Relaxed structures from a DFT study of an ordered monolayer of the thiol C10H5F17S (R-SH → RS* + ½ H2, R = 1H,1H,2H,2H-perfluorodecyl) on bare Ta(110)

They can include metastable forms, forms that only their symmetry keeps from distorting, and reference structures, such as a clean host or a free molecule. Many lattices were held, and may come from another functional. Learned potentials proposed many of the starting structures, and made any amorphous part.

A slab (20 C, 34 F, 8 H, 2 S and 28 Ta atoms), relaxed in rev-vdW-DF2 with the first 14 atoms held:
92
Lattice="-9.5081 2.6893 0 -0.9508 -5.3786 0 0 0 42" pbc="T T F"
Ta -2.852 -4.034 1
Ta -9.508 -1.345 1
Ta -6.656 -1.345 1
Ta -3.803 -1.345 1
Ta -0.951 -1.345 1
Ta -7.606 1.345 1
Ta -4.754 1.345 1
Ta -7.606 -2.689 3.329
Ta -4.754 -2.689 3.329
Ta -1.902 -2.689 3.329
Ta -8.557 0 3.329
Ta -5.705 0 3.329
Ta -2.852 0 3.329
Ta 0 0 3.329
Ta -2.868 -4.064 5.644
Ta -6.671 -1.379 5.609
Ta -9.501 -1.314 5.616
Ta -3.784 -1.312 5.633
Ta -5.708 -4.032 5.66
Ta -0.947 -1.345 5.665
Ta -7.608 1.348 5.69
Ta -1.964 -2.788 7.921
Ta -10.327 -2.578 7.93
Ta -4.673 -2.576 7.901
Ta -5.851 -0.122 7.905
Ta -7.54 -2.67 7.969
Ta -8.628 -0.017 7.956
Ta -2.862 0.006 8.101
S -4.714 1.292 9.508
S -1.053 -1.248 9.564
H -8.693 -0.186 10.644
C -5.855 -3.906 11.337
C -0.739 -1.572 11.396
H -8.083 1.29 11.434
H -6.139 -2.854 11.481
C -8.858 0.512 11.501
H -3.69 -3.858 11.623
H -5.745 0.823 11.615
H -1.535 -2.263 11.712
H -0.836 -0.609 11.917
C -4.592 -4.272 12.109
H -3.53 0.013 12.176
F -7.348 -0.997 12.462
C -8.571 -0.377 12.695
F -9.511 -1.383 12.781
F -4.548 -2.303 13.435
C -4.702 -3.679 13.505
F -7.711 1.463 13.903
F -5.959 -3.914 14.014
F -2.419 -3.82 14.072
C -8.485 0.348 14.077
F -9.755 0.75 14.402
C -3.651 -4.224 14.519
F -2.739 -0.216 14.476
F -6.585 -0.803 14.913
C -7.87 -0.488 15.251
F -8.597 -1.638 15.377
C -3.843 -3.778 16.007
F -3.712 -2.419 16.064
F -5.099 -4.131 16.404
F -1.574 -4.35 16.542
F -6.916 1.232 16.598
C -7.826 0.216 16.654
F -9.051 0.738 16.943
C -2.846 -4.424 17.029
F -2.227 -0.36 17.16
F -6.425 -1.595 17.39
C -7.422 -0.767 17.818
F -8.513 -1.523 18.136
C -2.875 -3.72 18.447
F -1.982 -2.693 18.414
F -4.12 -3.212 18.684
F -5.653 0.415 18.9
C -6.925 -0.035 19.114
F -0.4 0.052 19.294
F -7.738 1.034 19.357
C -2.505 -4.677 19.628
F -2.558 -0.21 19.78
F -6.358 -2.154 20.072
C -6.922 -0.95 20.385
F -8.207 -1.154 20.786
F -1.282 -3.061 20.912
C -2.301 -3.961 21.007
F -3.45 -3.295 21.33
F -4.815 -0.343 21.375
C -6.143 -0.367 21.609
F -6.566 0.888 21.888
F -9.398 2.434 21.943
C -1.959 -4.919 22.2
F -2.026 -0.391 22.452
F -6.377 -1.156 22.682
F -1.745 -4.162 23.3

A slab (20 C, 34 F, 8 H, 2 S and 28 Ta atoms), relaxed in rev-vdW-DF2 with the first 14 atoms held:
92
Lattice="-9.5081 2.6893 0 -0.9508 -5.3786 0 0 0 42" pbc="T T F"
Ta -2.852 -4.034 1
Ta -9.508 -1.345 1
Ta -6.656 -1.345 1
Ta -3.803 -1.345 1
Ta -0.951 -1.345 1
Ta -7.606 1.345 1
Ta -4.754 1.345 1
Ta -7.606 -2.689 3.329
Ta -4.754 -2.689 3.329
Ta -1.902 -2.689 3.329
Ta -8.557 0 3.329
Ta -5.705 0 3.329
Ta -2.852 0 3.329
Ta 0 0 3.329
Ta -2.869 -4.06 5.632
Ta -6.67 -1.374 5.615
Ta -9.495 -1.306 5.613
Ta -3.79 -1.313 5.63
Ta -0.946 -1.344 5.664
Ta -7.611 1.345 5.699
Ta -4.763 1.346 5.663
Ta -1.983 -2.794 7.912
Ta -10.324 -2.565 7.904
Ta -4.68 -2.575 7.896
Ta -5.847 -0.116 7.928
Ta -7.534 -2.671 7.97
Ta -8.626 -0.02 7.987
Ta -2.855 0.004 8.06
S -1.029 -1.254 9.523
S -4.681 1.299 9.529
F -8.588 -0.717 11.212
C -5.604 -3.656 11.341
H -4.759 -2.953 11.417
C -1.234 -1.075 11.361
H -6.541 -3.112 11.527
H -1.46 -0.01 11.501
H -2.11 -1.687 11.621
H -3.783 -0.214 11.832
H -8.606 1.691 11.773
C -9.524 1.244 12.192
F -0.982 -3.647 12.328
C -9.297 -0.252 12.307
C -4.477 0.522 12.268
H -5.434 0.012 12.451
H -9.662 1.667 13.198
F -7.925 -1.931 13.316
F -3.53 -3.967 13.39
C -8.481 -0.704 13.558
C -3.891 0.994 13.589
F -7.462 0.204 13.718
F -5.555 -3.302 14.063
F -3.23 -1.186 14.235
C -3.862 -0.07 14.72
F -10.045 -1.962 14.83
C -9.303 -0.817 14.887
F -0.647 -2.439 14.962
F -5.159 -0.405 14.993
F -3.893 -3.652 16.047
F -7.453 -1.799 16.016
F -1.91 -0.225 16.114
C -3.134 0.377 16.061
C -8.421 -0.85 16.185
F -7.834 0.374 16.322
F -4.295 -1.3 17.298
F -9.705 -2.451 17.403
C -3.916 0.009 17.369
F -5.028 0.803 17.439
C -9.227 -1.176 17.494
F -0.771 -2.998 17.563
F -3.329 -4.015 18.619
F -7.355 -1.963 18.731
C -3.079 0.195 18.687
C -8.383 -1.067 18.815
F -2.196 -0.842 18.785
F -7.868 0.193 18.918
F -4.955 -0.709 19.873
C -3.966 0.227 19.983
F -5.491 -3.917 20.081
F -9.708 -2.621 20.067
C -9.197 -1.357 20.122
F -0.715 -3.151 20.212
F -2.911 -4.794 21.244
C -3.161 -0.066 21.295
F -2.938 -1.408 21.38
F -7.349 -2.121 21.462
C -8.378 -1.247 21.451
F -7.898 0.005 21.622
F -9.204 -1.538 22.48
F -5.141 -0.101 22.643
C -3.878 0.382 22.61
F -4.867 -3.651 22.71
F -3.192 -0.11 23.665

A slab (20 C, 34 F, 8 H, 2 S and 28 Ta atoms), relaxed in rev-vdW-DF2 with the first 14 atoms held:
92
Lattice="-9.5081 2.6893 0 -0.9508 -5.3786 0 0 0 42" pbc="T T F"
Ta -2.852 -4.034 1
Ta -9.508 -1.345 1
Ta -6.656 -1.345 1
Ta -3.803 -1.345 1
Ta -0.951 -1.345 1
Ta -7.606 1.345 1
Ta -4.754 1.345 1
Ta -7.606 -2.689 3.329
Ta -4.754 -2.689 3.329
Ta -1.902 -2.689 3.329
Ta -8.557 0 3.329
Ta -5.705 0 3.329
Ta -2.852 0 3.329
Ta 0 0 3.329
Ta -2.869 -4.065 5.637
Ta -6.668 -1.376 5.615
Ta -9.496 -1.315 5.615
Ta -3.785 -1.313 5.632
Ta -0.944 -1.345 5.662
Ta -7.605 1.346 5.693
Ta -4.761 1.344 5.663
Ta -1.967 -2.796 7.904
Ta -10.319 -2.577 7.929
Ta -4.676 -2.581 7.889
Ta -5.846 -0.118 7.929
Ta -7.533 -2.669 7.974
Ta -8.625 -0.017 7.957
Ta -2.853 0 8.094
S -1.044 -1.273 9.541
S -4.669 1.291 9.529
H -8.71 -0.205 10.66
C -5.576 -3.655 11.329
H -4.761 -2.916 11.386
C -0.839 -1.658 11.367
H -6.528 -3.146 11.534
H -1.658 -2.356 11.599
C -8.973 0.406 11.557
H -8.191 1.175 11.661
H -3.645 -0.16 11.846
H -0.972 -0.715 11.916
C -4.383 0.544 12.268
H -5.313 -0.014 12.462
F -9.822 -1.565 12.589
F -7.623 -1.243 12.551
C -8.843 -0.594 12.689
F -3.442 -3.931 13.388
C -4.771 -4.294 13.576
F -5.462 -3.159 13.95
C -8.888 0.026 14.116
F -0.571 -1.997 14.234
F -7.868 0.943 14.176
F -3.352 -1.098 14.359
C -3.878 0.097 14.772
F -5.201 -0.099 15.066
F -7.562 -1.645 15.157
F -9.772 -1.87 15.255
C -8.74 -0.976 15.313
F -3.914 -3.453 16.046
F -1.852 0.016 16.042
C -3.098 0.569 16.069
C -8.773 -0.308 16.732
F -7.764 0.609 16.817
F -0.464 -2.36 16.866
F -4.185 -1.128 17.347
C -3.807 0.182 17.414
F -4.919 0.963 17.534
F -7.551 -2.132 17.702
C -8.618 -1.314 17.928
F -9.751 -2.075 18.002
F -3.209 -3.809 18.613
F -1.966 -0.633 18.677
C -2.897 0.363 18.688
C -8.39 -0.602 19.312
F -7.095 -0.171 19.364
F -9.217 0.479 19.411
C -3.681 0.303 20.046
F -5.518 -4.038 20.086
F -4.368 -0.879 20.086
F -8.096 -2.759 20.306
C -8.656 -1.535 20.538
F -10.002 -1.683 20.689
F -1.804 -0.537 21.296
C -2.791 0.403 21.332
F -3.18 -3.732 21.369
F -6.738 -1.078 21.909
C -8.085 -1.006 21.893
F -8.461 0.277 22.102
C -3.56 0.193 22.681
F -3.931 -1.097 22.822
F -4.658 0.979 22.753
F -8.569 -1.772 22.895
F -2.728 0.517 23.697

A slab (10 C, 17 F, 4 H, 1 S and 16 Ta atoms), relaxed in rev-vdW-DF2 with the first 8 atoms held:
48
Lattice="5.7048 0 0 -1.9016 5.3786 0 0 0 42" pbc="T T F"
Ta 0.951 1.345 1
Ta 3.803 1.345 1
Ta 0 4.034 1
Ta 2.852 4.034 1
Ta 0 0 3.329
Ta 2.852 0 3.329
Ta -0.951 2.689 3.329
Ta 1.902 2.689 3.329
Ta 0.949 1.344 5.586
Ta 3.803 1.347 5.675
Ta -0.002 4.033 5.676
Ta 2.853 4.036 5.678
Ta 1.791 2.533 7.938
Ta 0.116 0.161 7.965
Ta 4.704 2.721 7.977
Ta 1.003 5.34 7.96
S 2.839 4.027 9.533
H 2.916 0.007 11.187
C 2.622 3.916 11.367
H 2.095 2.962 11.514
H 3.624 3.858 11.815
C 1.814 5.099 11.898
H 4.361 0.599 12.056
F 0.148 3.779 12.959
F 1.445 1.06 13.158
C 1.151 4.707 13.207
C 2.416 0.527 13.976
F 2.068 4.099 14.035
F 3.397 1.467 14.152
F -1.149 4.69 15.154
C 1.775 0.191 15.369
F 0.269 2.039 15.391
F 0.826 4.973 16.142
C 1.215 1.426 16.163
F 2.245 2.291 16.39
F 5.227 0.206 17.326
C 0.562 1.06 17.55
F -0.946 2.906 17.612
F 1.504 0.433 18.314
C 0.019 2.292 18.359
F 1.046 3.167 18.572
F 4.062 1.07 19.579
C -0.603 1.936 19.753
F 3.569 3.788 19.873
F 0.349 1.344 20.531
C 4.551 3.161 20.557
F -0.17 4.044 20.833
F 4.038 2.704 21.722

A slab (10 C, 17 F, 4 H, 1 S and 16 Ta atoms), relaxed in rev-vdW-DF2 with the first 8 atoms held:
48
Lattice="-5.7048 0 0 -0.9508 -5.3786 0 0 0 42" pbc="T T F"
Ta -5.705 -4.034 1
Ta -2.852 -4.034 1
Ta -3.803 -1.345 1
Ta -0.951 -1.345 1
Ta -4.754 -2.689 3.329
Ta -1.902 -2.689 3.329
Ta -2.852 0 3.329
Ta 0 0 3.329
Ta -5.712 -4.063 5.604
Ta -2.844 -4 5.608
Ta -3.805 -1.345 5.668
Ta -0.956 -1.347 5.723
Ta -3.622 -5.242 7.916
Ta -4.939 -2.827 7.919
Ta -6.547 -5.337 7.979
Ta -2.01 -2.738 8.016
S -3.84 -1.314 9.49
C -4.137 -1.039 11.303
H -4.579 -0.03 11.332
H -4.896 -1.777 11.599
F -1.649 -3.066 11.672
H -2.039 -0.586 11.689
C -2.896 -1.075 12.186
C -2.463 -2.469 12.619
F -3.55 -3.31 12.789
H -3.119 -0.494 13.094
F -6.219 -4.478 13.703
F -0.569 -1.662 13.796
C -1.698 -2.426 13.979
C -1.256 -3.779 14.619
F -2.373 -4.502 14.915
F -2.515 -1.797 14.879
F -4.821 -3.269 15.487
C -6.072 -3.598 15.913
F -4.499 -0.496 16.081
F -0.859 -2.58 16.678
C -5.978 -4.861 16.83
F -1.524 -5.212 17.238
F -3.98 -3.954 17.83
F -2.863 -1.271 18.026
C -5.113 -4.651 18.131
C -3.742 -0.605 18.828
F -5.86 -3.926 19.015
F -4.858 -1.372 19.008
F -2.926 -5.012 20.137
C -3.056 -0.442 20.224
F -2.651 -1.665 20.64
F -4.864 -5.316 21.134

A slab (10 C, 17 F, 4 H, 1 S and 16 Ta atoms), relaxed in rev-vdW-DF2 with the first 8 atoms held:
48
Lattice="5.7048 0 0 -1.9016 5.3786 0 0 0 42" pbc="T T F"
Ta 0.951 1.345 1
Ta 3.803 1.345 1
Ta 0 4.034 1
Ta 2.852 4.034 1
Ta 0 0 3.329
Ta 2.852 0 3.329
Ta -0.951 2.689 3.329
Ta 1.902 2.689 3.329
Ta 0.952 1.344 5.585
Ta 3.803 1.338 5.674
Ta 0.004 4.035 5.676
Ta 2.854 4.031 5.678
Ta 0.114 0.151 7.949
Ta 4.702 2.718 7.945
Ta 1.791 2.531 7.952
Ta 0.997 5.345 7.989
S 2.898 4.001 9.543
H 4.315 3.401 11.341
C 3.262 3.727 11.342
H 5.34 0.493 11.719
H 2.628 2.89 11.656
F 2.839 0.563 11.898
C 3.109 4.951 12.232
C 1.699 5.179 12.767
F 1.009 3.993 12.929
H 3.775 4.808 13.097
F 4.337 1.692 13.974
F 1.616 1.721 14.108
C 3.656 0.511 14.158
C 2.305 0.826 14.878
F -0.324 5.052 14.963
F 2.488 5.082 14.986
C 2.471 1.412 16.333
F 3.295 2.5 16.268
F 0.569 2.844 16.265
F 0.284 0.774 17.023
C 1.125 1.848 17.014
F 3.052 0.456 17.11
F -0.639 3.806 18.414
C 1.277 2.372 18.489
F 2.123 3.444 18.483
F 4.785 1.744 19.195
C -0.07 2.813 19.156
F 1.817 1.383 19.259
C 0.059 3.349 20.621
F 0.873 4.425 20.679
F -1.173 3.715 21.042
F 0.533 2.393 21.447

A slab (10 C, 17 F, 4 H, 1 S and 20 Ta atoms), relaxed in rev-vdW-DF2 with the first 10 atoms held:
52
Lattice="-6.6556 2.6893 0 -0.9508 -5.3786 0 0 0 42" pbc="T T F"
Ta -2.852 -4.034 1
Ta -6.656 -1.345 1
Ta -3.803 -1.345 1
Ta -0.951 -1.345 1
Ta -4.754 1.345 1
Ta -4.754 -2.689 3.329
Ta -1.902 -2.689 3.329
Ta -5.705 0 3.329
Ta -2.852 0 3.329
Ta 0 0 3.329
Ta -2.87 -4.063 5.609
Ta -6.638 -1.319 5.612
Ta -3.799 -1.344 5.683
Ta -0.949 -1.345 5.656
Ta -4.757 1.347 5.678
Ta -2.016 -2.822 7.894
Ta -4.756 -2.688 7.923
Ta -7.479 -2.563 7.909
Ta -5.704 0.031 7.964
Ta -2.85 -0.018 7.973
S -0.954 -1.349 9.515
F -3.722 -2.294 11.063
C -0.644 -1.455 11.358
H -6.75 0.29 11.486
H -6.627 2.078 11.571
F -2.17 -3.705 11.806
C -2.846 -2.526 12.101
H -2.429 -0.443 12.1
C -1.87 -1.377 12.266
F -4.609 -3.874 12.937
F -5.111 -0.975 13.027
C -3.724 -2.902 13.336
H -1.508 -1.366 13.31
C -4.544 -1.749 14.001
F -6.723 -2.678 14.112
F -2.902 -3.441 14.29
F -3.68 -0.97 14.719
C -5.702 -2.281 14.931
F -6.688 -0.145 15.241
F -5.252 -3.361 15.635
C -6.261 -1.233 15.956
F -0.756 0.274 16.087
F -2.106 -2.468 16.846
F -5.257 -0.845 16.791
C -7.435 -1.777 16.858
C -1.519 -3.365 17.692
F -6.896 -2.685 17.726
F -2.675 0.876 17.919
F -0.608 -2.708 18.467
C -2.651 -3.899 18.634
F -3.184 -2.841 19.286
F -2.167 -4.771 19.542

A slab (10 C, 17 F, 4 H, 1 S and 20 Ta atoms), relaxed in rev-vdW-DF2 with the first 10 atoms held:
52
Lattice="-6.6556 2.6893 0 -0.9508 -5.3786 0 0 0 42" pbc="T T F"
Ta -2.852 -4.034 1
Ta -6.656 -1.345 1
Ta -3.803 -1.345 1
Ta -0.951 -1.345 1
Ta -4.754 1.345 1
Ta -4.754 -2.689 3.329
Ta -1.902 -2.689 3.329
Ta -5.705 0 3.329
Ta -2.852 0 3.329
Ta 0 0 3.329
Ta -2.87 -4.067 5.607
Ta -6.637 -1.319 5.609
Ta -3.798 -1.346 5.681
Ta -0.947 -1.345 5.656
Ta -4.756 1.345 5.679
Ta -2.021 -2.819 7.882
Ta -4.752 -2.689 7.928
Ta -7.469 -2.56 7.914
Ta -5.706 0.022 7.967
Ta -2.854 -0.026 7.97
S -0.953 -1.366 9.501
F -3.129 -4.341 11.075
C -0.964 -1.711 11.338
H -1.877 -2.295 11.494
H -6.746 0.322 11.48
H -7.557 -2.612 12.033
F -3.805 -1.004 11.974
C -0.846 -0.521 12.283
C -1.982 0.479 12.328
F -4.261 1.098 12.534
C -3.417 0.039 12.771
F -2.562 -3.856 13.163
H -0.699 -0.906 13.306
F -5.783 -1.267 13.716
C -3.615 -0.387 14.268
F -2.959 -1.57 14.466
C -5.132 -0.535 14.672
F -5.666 0.724 14.699
F -3.064 0.549 15.091
F -0.898 -4.804 15.574
F -4.912 -2.474 16.044
C -5.401 -1.203 16.067
F -0.827 -2.725 16.349
C -6.927 -1.277 16.456
F -4.736 -0.485 17.02
F -1.653 -0.307 17.512
C -7.206 -1.799 17.905
F -2.77 -3.555 18.037
F -6.586 -3.003 18.082
C -2.067 -4.691 18.25
F -6.705 -0.902 18.802
F -1.212 0.355 19.555

A slab (10 C, 17 F, 4 H, 1 S and 20 Ta atoms), relaxed in rev-vdW-DF2 with the first 10 atoms held:
52
Lattice="-6.6556 2.6893 0 -0.9508 -5.3786 0 0 0 42" pbc="T T F"
Ta -2.852 -4.034 1
Ta -6.656 -1.345 1
Ta -3.803 -1.345 1
Ta -0.951 -1.345 1
Ta -4.754 1.345 1
Ta -4.754 -2.689 3.329
Ta -1.902 -2.689 3.329
Ta -5.705 0 3.329
Ta -2.852 0 3.329
Ta 0 0 3.329
Ta -0.97 -1.372 5.608
Ta -4.735 1.377 5.609
Ta -2.851 -4.036 5.68
Ta -6.656 -1.345 5.653
Ta -3.809 -1.345 5.687
Ta -0.13 -0.13 7.904
Ta -2.853 0.004 7.935
Ta -5.581 0.133 7.892
Ta -4.758 -2.667 7.986
Ta -1.902 -2.712 7.959
S -6.679 -1.322 9.487
H -5.822 0.764 11.099
C -6.924 -1.105 11.321
H -1.344 -3.581 11.413
F -3.999 -1.123 11.644
H -6.714 -2.075 11.793
C -6.082 0.035 11.892
F -4.553 -3.831 12.208
C -4.809 -0.464 12.546
H -6.66 0.569 12.662
F -1.815 -0.285 13.136
C -3.986 0.684 13.202
F -5.131 -1.369 13.545
F -2.399 -3.087 13.827
C -2.71 0.276 14.012
F -4.841 1.336 14.049
C -2.942 -3.924 14.769
F -3.064 -0.652 14.945
F -0.902 -5.105 14.974
F -3.857 -3.244 15.508
F -6.995 0.184 15.542
C -1.79 -4.394 15.726
C -1.015 -3.252 16.467
F -1.365 0.18 16.696
F -5.936 -2.137 17.013
F -1.912 -2.456 17.115
F -4.759 0.317 17.063
C -6.648 -1.096 17.535
C -5.612 -0.045 18.044
F -6.248 1.051 18.512
F -7.345 -1.526 18.625
F -4.898 -0.598 19.049
